Relaxed surfaces of LiRh2Zn3 (Cmmm)

Miller indices refer to the conventional cell with roughly a = 4.2 Å, b = 12.9 Å, c = 3.1 Å. A slab's termination, or an adsorbate's site, needn't be the most stable one. Unless it was free, the lattice is the bulk crystal's, which may come from another functional.

A (131) slab (4 Li, 8 Rh and 12 Zn atoms), relaxed in RPBE:
24
Lattice="5.2641 0 0 0.0729 7.512 0 0 0 20.956" pbc="T T F"
Li 1.784 5.106 6.995
Zn 0.835 2.397 7.126
Zn 4.414 5.025 7.125
Zn 2.624 0.181 7.212
Rh 3.514 2.639 7.449
Rh 5.305 7.434 7.361
Li 5.162 3.762 9.326
Rh 3.434 6.158 9.25
Zn 4.3 1.157 9.45
Rh 1.666 1.367 9.413
Zn 2.503 3.804 9.426
Zn 0.825 6.343 9.514
Zn 2.563 7.47 11.442
Zn 0.812 2.496 11.53
Rh 1.649 4.933 11.543
Zn 4.279 5.144 11.506
Li 3.417 2.538 11.63
Rh 5.145 0.143 11.706
Rh 5.065 3.662 13.507
Rh 3.347 6.378 13.595
Zn 0.691 6.12 13.744
Zn 4.166 1.276 13.831
Zn 2.48 3.904 13.83
Li 1.531 1.194 13.961

A (131) slab with CO added as an adsorbate (1 C, 4 Li, 1 O, 8 Rh and 12 Zn atoms), relaxed in RPBE with the first 12 atoms held:
26
Lattice="5.2641 0 0 0.0729 7.512 0 0 0 20.956" pbc="T T F"
Li 1.784 5.106 5.745
Zn 0.835 2.397 5.876
Zn 4.414 5.025 5.875
Zn 2.624 0.181 5.962
Rh 5.305 7.434 6.111
Rh 3.514 2.639 6.199
Rh 3.434 6.158 8
Li 5.162 3.762 8.076
Zn 4.3 1.157 8.2
Rh 1.666 1.367 8.163
Zn 2.503 3.804 8.176
Zn 0.825 6.343 8.264
Zn 2.552 7.456 10.206
Zn 0.805 2.477 10.285
Rh 1.632 4.938 10.286
Zn 4.236 5.171 10.299
Li 3.408 2.544 10.365
Rh 5.117 0.114 10.455
Rh 5.061 3.66 12.239
Zn 0.669 6.112 12.479
Zn 4.159 1.311 12.562
Zn 2.479 3.897 12.56
Rh 3.288 6.445 12.592
Li 1.522 1.21 12.754
C 3.047 6.546 14.436
O 2.94 6.624 15.594
